Relaxed structures from a DFT study of an O vacancy near the interface of amorphous Al2O3 on amorphous InGaZn4O7

They can include metastable forms and reference structures, such as a clean host or a free molecule. Learned potentials proposed many of the starting structures, and made any amorphous part.

A reaction's end (Al52Ga11HIn11O154Zn44, charge +1), relaxed in HSE06:
273
Lattice="11 0 0 0 11 0 0 0 25.5228" pbc="T T T"
Al 3.605 1.335 0.024
Zn 3.466 4.38 0.117
O 8.552 7.739 0.148
Zn 0.557 1.35 0.216
O 5.448 3.924 0.229
Al 10.704 4.565 0.364
Zn 2.196 7.03 0.439
Zn 5.066 8.622 0.35
Ga 6.621 0.51 0.502
Zn 10.499 7.888 0.477
O 7.048 9.758 0.547
In 7.555 5.814 0.68
O 3.186 8.858 0.771
Zn 8.602 2.28 1.45
O 5.984 7.21 1.399
O 2.949 5.631 1.459
O 3.942 1.855 1.679
O 10.413 1.555 1.827
O 7.757 3.985 2.041
O 6.861 1.362 2.106
O 10.849 4.477 2.134
O 0.85 7.603 2.097
In 7.734 8.454 2.095
In 5.697 3.196 2.299
Zn 4.45 6.526 2.393
O 8.61 6.568 2.513
Zn 1.333 5.706 2.622
Zn 2.366 8.934 2.637
Zn 10.737 10.889 2.821
O 9.526 9.358 2.925
O 1.678 10.714 2.941
Ga 3.042 0.971 3.049
Zn 0.318 2.78 3.181
O 4.846 4.879 3.324
In 8.921 4.832 3.642
Zn 10.494 7.734 3.583
O 3.776 7.922 3.623
O 6.937 9.581 3.614
O 4.387 0.025 3.843
O 2.171 2.465 3.79
Zn 6.292 0.643 3.864
O 5.553 2.543 4.366
Zn 5.277 8.941 4.448
O 1.943 5.475 4.472
Ga 8.615 10.008 4.572
O 10.187 3.389 4.693
In 3.406 3.869 4.673
O 10.252 0.157 4.782
Zn 5.733 5.718 4.852
O 0.903 8.383 4.887
O 9.96 6.288 4.995
Zn 2.592 7.333 5.095
O 7.568 5.031 5.282
O 7.657 0.415 5.351
Zn 0.906 10.3 5.388
O 6.322 7.375 5.562
Zn 4.243 0.474 5.729
In 0.367 4.823 5.749
O 8.923 8.603 5.713
Zn 9.403 1.548 5.934
Ga 8.095 6.869 5.902
O 4.635 4.633 6.102
O 2.397 0.23 6.221
In 6.437 3.219 6.196
O 5.074 9.748 6.199
In 10.699 7.904 6.627
O 1.812 3.594 6.673
O 3.237 7.744 6.859
Zn 6.619 10.813 6.917
O 5.361 1.461 7.018
Zn 1.529 1.675 7.059
O 8.178 2.453 7.147
Zn 5.328 8.151 7.252
O 0.557 6.149 7.429
O 0.696 9.504 7.429
Zn 2.777 9.596 7.462
O 10.7 1.478 7.589
O 8.758 6.947 7.71
Zn 4.689 5.121 7.989
O 6.257 4.046 8.2
Zn 2.329 6.787 8.241
O 6.758 9.64 8.443
Ga 1.976 3.848 8.534
O 5.61 6.761 8.54
Zn 4.243 1.192 8.586
Zn 9.706 2.862 8.551
Zn 0.034 10.846 8.656
Zn 7.003 2.375 8.816
O 2.564 2.134 8.899
Zn 7.309 5.63 8.855
O 3.838 10.311 8.932
Zn 10.258 5.718 8.983
O 3.118 5.134 9.124
In 8.327 8.527 9.157
O 8.793 4.474 9.34
O 0.402 4.011 9.428
O 9.511 10.134 9.702
O 2.339 7.767 9.843
O 5.694 1.406 9.937
O 8.572 2.049 10.083
Zn 5.705 10.246 10.096
O 10.456 7.137 10.273
O 1.177 10.971 10.252
O 7.546 7.09 10.414
Zn 5.535 7.281 10.404
In 2.855 9.619 10.702
Ga 8.574 0.38 10.833
In 2.151 1.694 10.98
Ga 8.435 3.681 11.115
Ga 1.096 7.274 11.069
Zn 3.481 5.103 11.245
O 4.767 8.846 11.243
Ga 5.414 2.474 11.398
O 6.616 3.894 11.357
Zn 0.42 4.402 11.396
Zn 10.794 9.98 11.409
O 7.192 10.376 11.363
O 3.713 3.182 11.501
Zn 8.992 6.961 11.735
O 3.483 0.321 11.826
O 9.611 4.937 11.842
O 4.955 6.145 11.948
O 1.718 5.78 12.05
O 1.208 8.821 12.052
O 9.799 0.432 12.181
O 0.742 2.659 12.159
O 9.418 8.655 12.658
Zn 6.479 5.299 12.78
O 8.472 2.639 12.893
Zn 4.743 7.853 12.982
Zn 7.759 9.588 13.029
O 5.64 1.633 13.134
Ga 10.201 1.982 13.13
Al 4.124 0.542 13.423
O 8.011 6.239 13.611
Zn 0.033 8.586 13.701
Zn 9.68 5.289 13.795
O 3.019 7.546 13.882
Al 2.022 6.084 14.025
Ga 7.126 2.42 14.115
Zn 1.582 2.699 14.145
Zn 4.324 3.258 14.079
O 6.348 8.323 14.111
O 2.745 4.444 14.229
O 0.24 6.674 14.237
O 3.202 1.671 14.298
O 6.198 4.066 14.339
O 4.236 9.994 14.339
O 0.211 1.257 14.427
O 10.552 3.739 14.386
O 7.222 10.633 14.616
Al 2.866 8.931 14.945
O 1.247 9.634 14.857
Al 7.582 7.318 14.968
Al 5.796 9.76 15.25
Al 0.38 0.015 15.566
O 7.804 1.884 15.77
O 9.041 7.842 15.846
Al 8.134 0.179 15.985
O 4.375 5.707 16.001
O 1.849 6.024 15.991
O 9.727 10.434 15.968
Al 10.77 3.779 16.102
Al 2.982 4.454 16.132
Al 5.907 4.77 16.054
Al 0.209 6.708 16.058
O 4.604 3.252 16.168
O 6.868 6.359 16.244
O 1.507 3.277 16.26
O 5.337 0.166 16.557
O 10.106 5.424 16.571
O 3.195 8.424 16.591
O 6.345 8.892 16.7
O 7.394 4.144 16.981
Al 9.745 8.972 16.961
O 0.915 0.553 17.07
Al 4.848 1.785 17.115
O 0.336 8.184 17.077
O 9.866 2.869 17.234
Al 3.524 6.513 17.387
Al 1.63 2.015 17.522
Al 7.974 2.535 17.52
Al 8.529 5.388 17.497
O 7.739 10.998 17.73
Al 6.435 7.461 17.794
Al 1.929 8.656 17.82
O 3.29 1.534 17.944
O 3.097 4.747 17.911
Al 6.079 10.239 17.966
O 6.18 2.322 18.22
O 5.035 6.571 18.436
O 7.783 6.593 18.573
O 2.436 7.208 18.621
O 9.497 9.432 18.667
O 2.186 10.034 18.847
O 1.111 2.955 18.925
O 8.805 1.897 19.082
Al 10.207 3.079 19.076
O 9.18 4.576 19.061
O 6.023 8.825 19.086
Al 8.932 0.136 19.23
Al 3.307 0.333 19.245
O 5.067 0.114 19.317
Al 2.55 4.191 19.446
Al 5.755 3.088 19.729
Al 10.014 8.48 20.036
O 3.96 3.109 20.081
O 6.477 4.681 20.067
O 1.194 5.295 20.061
Al 8.194 5.597 20.12
Al 5.223 5.933 20.068
O 0.734 8.4 20.178
O 10.647 0.247 20.305
Al 2.07 6.968 20.328
Al 1.162 10.145 20.433
O 9.325 6.976 20.458
O 3.61 5.577 20.633
Al 5.073 8.635 20.562
O 7.751 10.824 20.56
Al 6.083 0.337 20.828
O 2.432 0.412 20.796
O 10.539 3.047 20.93
O 3.349 8.325 20.97
O 5.893 2.056 21.164
O 5.891 7.149 21.192
Al 0.662 4.309 21.369
O 9.497 9.16 21.626
Al 10.71 1.454 21.673
O 5.307 9.981 21.655
Al 4.198 2.634 21.831
O 2.261 3.713 22.029
O 8.411 5.485 22.04
O 1.888 6.648 22.131
Al 9.014 7.364 22.141
Al 8.413 10.504 22.212
O 0.935 10.061 22.386
O 9.172 1.205 22.525
Al 3.314 5.338 22.491
Al 2.327 0.322 22.589
Al 3.018 8.064 22.74
O 3.938 1.146 22.771
O 4.707 4.077 22.8
O 1.04 1.633 22.919
O 10.978 4.82 22.935
O 6.83 0.279 23.018
O 7.641 7.902 23.028
Al 5.992 7.199 23.082
O 4.244 6.812 23.165
O 10.421 7.417 23.251
H 7.193 3.231 23.404
Al 9.291 4.925 23.369
Al 10.623 9.268 23.384
Al 5.058 10.552 23.375
Al 7.812 1.641 23.544
O 3.264 9.827 23.471
Al 0.92 6.372 23.66
Al 1.66 3.271 23.762
O 8.981 9.944 23.865
Al 5.878 4.245 24.084
O 2.317 5.086 24.073
O 5.764 8.851 24.087
O 6.567 5.827 24.206
O 1.967 7.847 24.219
Al 7.703 8.898 24.547
O 3.029 2.74 24.754
Al 2.113 9.565 24.985
O 5.032 0.395 25.076
O 0.425 3.174 25.106
O 9.082 4.673 25.069
O 0.295 9.476 25.081
O 7.93 1.589 25.254
O 2.15 0.326 25.417
O 0.327 6.132 25.399

A reaction's end (Al52Ga11HIn11O154Zn44, charge +1), relaxed in HSE06:
273
Lattice="11 0 0 0 11 0 0 0 25.5228" pbc="T T T"
Al 3.659 1.385 0.024
Zn 3.559 4.463 0.074
Zn 0.59 1.425 0.172
Zn 5.178 8.567 0.192
O 5.556 4.022 0.286
Al 10.609 4.655 0.289
O 8.713 7.756 0.279
Ga 6.687 0.406 0.434
Zn 2.249 7.012 0.431
O 6.982 9.626 0.499
Zn 10.602 7.973 0.622
In 7.359 5.51 0.841
O 3.352 8.91 0.781
O 5.964 7.09 1.258
Zn 8.646 2.137 1.454
O 2.981 5.626 1.471
O 3.981 1.847 1.687
O 10.5 1.513 1.822
O 6.85 1.228 2.071
O 10.829 4.493 2.086
O 0.959 7.616 2.15
In 7.744 8.335 2.086
O 7.798 3.758 2.161
In 5.72 3.074 2.337
Zn 4.497 6.487 2.385
Zn 1.344 5.666 2.589
O 8.285 6.385 2.59
Zn 2.533 8.932 2.635
Zn 10.797 10.825 2.774
O 9.592 9.265 2.912
O 1.737 10.665 2.967
Ga 3.076 0.95 3.056
Zn 0.353 2.785 3.137
O 4.928 4.836 3.313
O 3.866 7.869 3.644
O 7.001 9.504 3.596
In 8.955 4.753 3.668
Zn 10.646 7.762 3.671
Zn 6.326 0.54 3.834
O 2.206 2.455 3.771
O 4.412 10.974 3.83
O 5.535 2.468 4.4
O 1.989 5.458 4.448
Zn 5.361 8.875 4.474
Ga 8.674 9.959 4.546
In 3.457 3.855 4.649
O 10.296 0.118 4.748
O 10.258 3.356 4.698
Zn 5.82 5.684 4.834
O 10.006 6.27 4.938
O 0.993 8.373 4.97
Zn 2.666 7.294 5.105
O 7.699 0.365 5.319
O 7.63 4.976 5.345
Zn 0.979 10.311 5.353
O 6.389 7.338 5.58
Zn 4.305 0.465 5.713
In 0.419 4.824 5.733
O 8.993 8.577 5.713
Zn 9.442 1.514 5.911
Ga 8.168 6.837 5.894
O 4.675 4.627 6.085
O 2.453 0.239 6.216
In 6.461 3.193 6.2
O 5.129 9.731 6.193
O 1.849 3.593 6.674
In 10.75 7.927 6.686
O 3.293 7.733 6.873
Zn 6.673 10.794 6.91
O 5.408 1.431 7.042
Zn 1.559 1.675 7.043
O 8.196 2.394 7.14
Zn 5.383 8.138 7.26
O 0.598 6.144 7.42
O 0.748 9.528 7.46
Zn 2.817 9.59 7.45
O 10.729 1.484 7.574
O 8.823 6.941 7.713
Zn 4.708 5.103 7.971
O 6.268 4.015 8.204
Zn 2.37 6.786 8.248
O 6.788 9.613 8.441
Zn 9.7 2.852 8.528
Ga 1.987 3.848 8.532
O 5.63 6.736 8.547
Zn 4.249 1.186 8.582
Zn 0.052 10.866 8.661
Zn 7.001 2.333 8.804
O 2.582 2.137 8.91
Zn 7.309 5.609 8.86
O 3.86 10.304 8.933
Zn 10.267 5.716 8.962
O 3.141 5.127 9.125
In 8.363 8.513 9.169
O 8.804 4.467 9.328
O 0.412 4.019 9.423
O 9.526 10.143 9.704
O 2.343 7.769 9.848
O 5.691 1.398 9.948
O 8.573 2.045 10.077
Zn 5.714 10.236 10.083
O 10.452 7.148 10.253
O 1.186 10.986 10.262
O 7.55 7.081 10.414
Zn 5.542 7.282 10.403
In 2.858 9.629 10.697
Ga 8.574 0.378 10.831
In 2.154 1.711 10.987
Ga 8.431 3.685 11.101
Ga 1.086 7.287 11.062
Zn 3.471 5.117 11.228
O 4.766 8.846 11.24
Ga 5.41 2.481 11.393
O 6.611 3.904 11.351
Zn 0.413 4.416 11.385
Zn 10.806 10.009 11.412
O 7.195 10.365 11.355
O 3.714 3.199 11.536
Zn 8.993 6.959 11.729
O 3.479 0.331 11.828
O 9.602 4.951 11.834
O 4.94 6.153 11.945
O 1.708 5.794 12.049
O 1.2 8.829 12.052
O 9.787 0.439 12.191
O 0.737 2.676 12.153
O 9.403 8.647 12.656
Zn 6.464 5.308 12.767
O 8.459 2.656 12.878
Zn 4.714 7.859 12.975
Zn 7.754 9.588 13.028
O 5.633 1.64 13.128
Ga 10.193 2.004 13.123
Al 4.116 0.555 13.424
O 7.984 6.231 13.622
Zn 0.017 8.597 13.696
Zn 9.664 5.3 13.79
O 3.001 7.555 13.895
Al 2.002 6.098 14.025
Ga 7.101 2.452 14.091
Zn 4.283 3.291 14.052
O 6.307 8.307 14.124
Zn 1.573 2.719 14.157
O 0.227 6.683 14.236
O 3.197 1.684 14.306
O 6.152 4.087 14.34
O 2.719 4.471 14.256
O 4.208 9.996 14.325
O 0.22 1.271 14.404
O 10.532 3.74 14.367
O 7.194 10.616 14.608
Al 2.84 8.946 14.948
O 1.22 9.647 14.864
Al 7.547 7.314 14.965
Al 5.763 9.756 15.24
Al 0.359 0.042 15.556
O 7.774 1.906 15.734
O 8.994 7.874 15.818
O 9.7 10.463 15.924
Al 8.108 0.206 15.953
O 1.828 6.051 16.021
Al 10.722 3.789 16.086
Al 5.859 4.768 16.062
O 4.353 5.734 16.067
Al 0.183 6.71 16.053
O 4.53 3.278 16.168
Al 2.949 4.476 16.177
O 1.466 3.31 16.267
O 6.89 6.355 16.29
O 5.29 0.166 16.516
O 10.042 5.441 16.514
O 3.147 8.457 16.606
O 6.279 8.898 16.71
Al 9.709 9.003 16.911
O 7.329 4.142 16.982
O 0.854 0.589 17.071
Al 4.759 1.77 17.056
O 0.281 8.188 17.068
O 9.827 2.866 17.207
Al 8.44 5.446 17.422
Al 3.464 6.547 17.43
Al 1.559 2.054 17.535
Al 7.936 2.541 17.498
O 7.708 0.038 17.696
Al 6.413 7.514 17.838
Al 1.864 8.682 17.81
O 3.219 1.535 17.93
Al 6.049 10.265 17.94
O 3.036 4.781 17.979
O 6.093 2.296 18.154
O 4.976 6.686 18.476
O 7.816 6.687 18.59
O 9.446 9.445 18.614
O 2.366 7.261 18.654
O 1.031 3.008 18.923
O 2.05 10.048 18.858
O 9.123 4.617 18.965
O 8.754 1.945 19.063
Al 10.15 3.132 19.076
O 6.082 8.881 19.125
Al 8.917 0.184 19.223
Al 3.213 0.319 19.225
O 4.978 0.101 19.258
Al 2.387 4.251 19.523
Al 5.595 3.114 19.598
O 6.332 4.69 19.905
Al 9.858 8.383 19.93
O 3.825 3.118 20.11
O 1.05 5.415 20.093
Al 8.141 5.585 20.057
Al 5.119 5.952 20.066
O 0.59 8.431 20.247
O 10.579 0.34 20.323
Al 1.992 7.029 20.366
Al 1.024 10.191 20.453
O 7.713 10.954 20.517
O 9.351 6.826 20.636
Al 5.114 8.643 20.592
Al 6.046 0.369 20.699
O 3.519 5.589 20.653
O 2.379 0.401 20.794
O 10.457 3.157 20.943
O 5.859 2.088 21.037
O 3.393 8.322 20.99
O 5.946 7.114 21.191
O 9.211 9.18 21.407
Al 0.336 4.595 21.47
O 5.323 10.042 21.627
Al 10.653 1.578 21.705
H 7.566 4.03 21.749
Al 4.282 2.632 21.781
O 8.146 4.8 21.759
O 1.937 3.948 22.08
O 1.879 6.74 22.184
Al 9.41 7.619 22.204
Al 8.365 10.612 22.185
O 0.87 10.205 22.445
Al 3.21 5.343 22.513
Al 2.286 0.385 22.579
O 9.147 1.232 22.581
O 3.918 1.196 22.727
O 4.597 4.032 22.812
Al 3.089 8.065 22.779
O 1.046 1.704 22.93
O 10.491 5.364 22.874
O 6.82 0.318 23.028
Al 6.069 6.938 23.036
O 4.278 6.751 23.175
O 8.106 7.152 23.209
O 10.704 7.848 23.303
Al 5.038 10.783 23.261
Al 8.59 5.366 23.466
O 3.349 9.86 23.459
Al 7.714 1.803 23.584
Al 0.846 6.498 23.692
Al 10.738 9.547 23.654
Al 1.665 3.321 23.779
O 8.95 9.816 23.771
O 6.697 5.45 23.924
Al 5.961 3.844 24.015
O 6.129 8.49 23.959
O 2.249 5.154 24.128
O 2.062 7.933 24.296
Al 7.829 8.691 24.59
O 3.059 2.802 24.774
O 5.062 0.417 25.024
O 0.366 3.257 25.041
Al 2.253 9.622 25.049
O 8.951 4.798 25.138
O 8.082 1.401 25.264
O 0.402 9.651 25.289
O 2.217 0.399 25.379
O 0.311 6.227 25.426
